Relaxed crystal structures

MnB3 (R-3m), relaxed in r2SCAN:
{"group": "R-3m", "cell": {"a": 2.994, "c": 24.377}, "sites": [["Mn", "6c", 0, 0, 0.4371], ["B", "6c", 0, 0, 0.0372], ["B", "6c", 0, 0, 0.2838], ["B", "6c", 0, 0, 0.1668]]}

MnB3 (C2/m), relaxed in r2SCAN:
{"group": "C2/m", "cell": {"a": 5.365, "b": 2.967, "c": 7.629, "beta": 93.67}, "sites": [["Mn", "4i", 0.4882, 0, 0.3119], ["B", "4i", 0.0981, 0, 0.1084], ["B", "4i", 0.7791, 0, 0.1002], ["B", "4i", 0.1654, 0, 0.5006]]}
